Relaxed surfaces of Zr3InC4 (Pm-3m)

Miller indices refer to the conventional cell with roughly a = 4.8 Å. A slab's termination, or an adsorbate's site, needn't be the most stable one. Unless it was free, the lattice is the bulk crystal's, which may come from another functional.

A (221) slab (28 C, 7 In and 21 Zr atoms), relaxed in r2SCAN with the first 20 atoms held:
56
Lattice="6.6972 0 0 3.3486 10.0458 0 0 0 26.0498" pbc="T T F"
C 1.674 2.79 11.446
C 5.023 2.79 11.446
In 3.349 7.813 11.446
Zr 6.697 7.813 11.446
C 0 0 12.236
C 3.349 0 12.236
Zr 1.674 5.023 12.236
Zr 5.023 5.023 12.236
Zr 3.349 2.232 13.025
In 6.697 2.232 13.025
C 5.023 7.255 13.025
C 8.371 7.255 13.025
C 3.349 4.465 13.814
C 6.697 4.465 13.814
Zr 5.023 9.488 13.814
Zr 8.371 9.488 13.814
C 1.674 1.674 14.603
C 5.023 1.674 14.603
Zr 3.349 6.697 14.603
In 6.697 6.697 14.603
Zr 5.022 1.733 7.787
C 5.961 3.851 7.806
C 3.318 6.808 7.846
C 6.713 4.853 8.023
In 6.747 9.135 8.176
Zr 3.292 8.84 8.423
C 6.559 1.098 9.094
C 3.472 1.257 9.062
Zr 4.916 6.199 9.079
Zr 8.414 6.198 9.102
C 5.084 8.398 9.702
C 8.354 8.337 9.819
In 3.322 3.296 9.969
Zr 6.675 3.277 10.087
C 3.345 5.508 10.541
Zr 1.672 0.549 10.64
Zr 5.038 0.513 10.748
C 6.7 5.562 10.724
Zr 4.992 3.906 15.289
Zr 1.623 3.923 15.391
C 3.393 8.91 15.385
C 6.699 8.977 15.633
Zr 6.711 1.219 15.983
In 3.309 1.184 16.114
C 8.455 6.102 16.374
C 5.009 6.205 16.361
C 6.57 3.34 16.906
Zr 4.988 8.336 16.852
Zr 8.457 8.47 16.913
C 3.458 3.257 17.026
Zr 6.572 5.401 17.66
C 8.443 6.5 17.776
C 3.522 9.697 18.052
In 3.568 5.318 18.239
C 6.013 0.578 18.257
Zr 4.993 2.641 18.258

A (221) slab (28 C, 7 In and 21 Zr atoms), relaxed in r2SCAN with the first 24 atoms held:
56
Lattice="6.6972 0 0 3.3486 10.0458 0 0 0 25.2605" pbc="T T F"
Zr 1.674 0.558 10.657
Zr 5.023 0.558 10.657
C 3.349 5.581 10.657
C 6.697 5.581 10.657
C 1.674 2.79 11.446
C 5.023 2.79 11.446
In 3.349 7.813 11.446
Zr 6.697 7.813 11.446
C 0 0 12.236
C 3.349 0 12.236
Zr 1.674 5.023 12.236
Zr 5.023 5.023 12.236
Zr 3.349 2.232 13.025
In 6.697 2.232 13.025
C 5.023 7.255 13.025
C 8.371 7.255 13.025
C 3.349 4.465 13.814
C 6.697 4.465 13.814
Zr 5.023 9.488 13.814
Zr 8.371 9.488 13.814
C 1.674 1.674 14.603
C 5.023 1.674 14.603
Zr 3.349 6.697 14.603
In 6.697 6.697 14.603
In 6.697 9.442 6.847
Zr 1.669 1.913 7.713
Zr 5.028 1.913 7.713
C 3.349 6.78 7.82
C 1.547 3.879 8.327
C 5.15 3.879 8.327
Zr 3.349 8.773 8.334
C 3.349 1.181 8.887
C 6.697 1.146 8.992
Zr 4.907 5.989 9.059
Zr 8.487 5.989 9.059
C 6.697 8.406 9.164
C 5.371 8.436 9.35
C 8.023 8.436 9.35
In 3.349 3.353 9.83
Zr 6.697 3.395 9.962
Zr 1.694 3.914 15.359
Zr 5.003 3.914 15.359
C 3.349 8.871 15.401
C 6.697 9.023 15.634
Zr 6.697 1.267 16.064
In 3.349 1.255 16.19
C 5.032 6.163 16.351
C 8.363 6.163 16.351
C 3.349 3.337 16.827
C 6.697 3.492 16.752
Zr 5.002 8.346 16.84
Zr 8.393 8.346 16.84
Zr 6.697 5.384 17.589
In 3.349 5.278 17.921
C 3.979 9.867 18.235
C 9.416 9.867 18.235

A (100) slab (12 C, 3 In and 9 Zr atoms), relaxed in r2SCAN with the first 8 atoms held:
24
Lattice="4.7356 0 0 0 4.7356 0 0 0 26.8391" pbc="T T F"
In 0 0 12.236
C 2.368 0 12.236
C 0 2.368 12.236
Zr 2.368 2.368 12.236
C 0 0 14.603
Zr 2.368 0 14.603
Zr 0 2.368 14.603
C 2.368 2.368 14.603
In 0 0 7.437
Zr 2.368 2.368 7.542
C 2.368 0 7.551
C 0 2.368 7.551
C 2.368 2.368 9.83
C 0 0 9.865
Zr 2.368 0 9.881
Zr 0 2.368 9.881
Zr 2.368 2.368 16.937
In 0 0 17.02
C 2.368 0 16.982
C 0 2.368 16.982
Zr 2.368 0 19.223
Zr 0 2.368 19.223
C 2.368 2.368 19.183
C 0 0 19.497
